Relaxed structures: Im-3m Mo(110) on Fd-3m TiW(110) [bcc (110)]

4 cells of Mo(110) on 1 of TiW(110), with [1-10] along [1-10]; the film is strained by +0.7% and +0.7% in the plane and −0.4% along its normal. The learned potential PET-MAD placed the film on the substrate, for up to three pairs of terminations. DFT then relaxed up to 6 Å on each side of the interface, with the rest of the substrate held and the rest of the film rigid, and the same atoms of each slab alone.

The interface (Mo24Ti12W12), relaxed in r2SCAN+rVV10:
48
Lattice="4.4839 0 0 0 6.3411 0 0 0 38.4" pbc="T T F"
Ti 2.243 3.147 7.033
Ti 0.001 4.777 7.036
W 2.243 0.003 7.214
W 0 1.574 7.219
Ti 2.241 1.586 9.316
W 4.483 3.178 9.277
W 2.242 4.745 9.277
Ti 4.483 6.337 9.318
W 2.242 0 11.538
W 0 1.585 11.538
Ti 2.242 3.171 11.538
Ti 0 4.756 11.538
Ti 0.003 0 13.774
Ti 2.245 1.588 13.775
W 0.003 3.172 13.766
W 2.245 4.757 13.766
W 2.248 0.004 16.009
W 0.006 1.587 16.008
Ti 2.248 3.166 16.002
Ti 0.006 4.766 16.002
W 0.008 3.182 18.22
W 2.25 4.752 18.22
Ti 2.25 1.596 18.262
Ti 0.008 6.338 18.263
Mo 0.009 1.598 20.439
Mo 2.251 3.174 20.445
Mo 0.009 4.762 20.445
Mo 2.251 6.338 20.439
Mo 0.011 0.001 22.643
Mo 2.252 1.596 22.643
Mo 0.011 3.175 22.631
Mo 2.252 4.763 22.631
Mo 0.011 1.597 24.846
Mo 2.253 3.17 24.841
Mo 0.011 4.768 24.84
Mo 2.253 6.34 24.846
Mo 0.011 0.006 27.052
Mo 2.253 1.591 27.052
Mo 0.011 3.177 27.052
Mo 2.253 4.762 27.052
Mo 2.254 0.003 29.269
Mo 0.012 1.588 29.269
Mo 2.254 3.173 29.269
Mo 0.012 4.759 29.269
Mo 0.009 0.005 31.371
Mo 2.251 1.591 31.371
Mo 0.009 3.176 31.371
Mo 2.251 4.761 31.371

The strained slab of Im-3m Mo(110) alone (Mo24), relaxed in r2SCAN+rVV10:
24
Lattice="4.4839 0 0 0 6.3411 0 0 0 24" pbc="T T F"
Mo 2.259 0.013 6.562
Mo 0.017 1.598 6.562
Mo 2.259 3.183 6.562
Mo 0.017 4.769 6.562
Mo 0.016 0.013 8.667
Mo 2.258 1.599 8.667
Mo 0.016 3.184 8.667
Mo 2.258 4.769 8.667
Mo 2.258 0.013 10.881
Mo 0.017 1.598 10.881
Mo 2.258 3.184 10.881
Mo 0.017 4.769 10.881
Mo 0.017 0.014 13.099
Mo 2.259 1.599 13.099
Mo 0.017 3.185 13.099
Mo 2.259 4.77 13.099
Mo 2.259 0.011 15.316
Mo 0.017 1.596 15.316
Mo 2.259 3.181 15.316
Mo 0.017 4.766 15.316
Mo 0.015 0.013 17.418
Mo 2.257 1.598 17.418
Mo 0.015 3.184 17.418
Mo 2.257 4.769 17.418
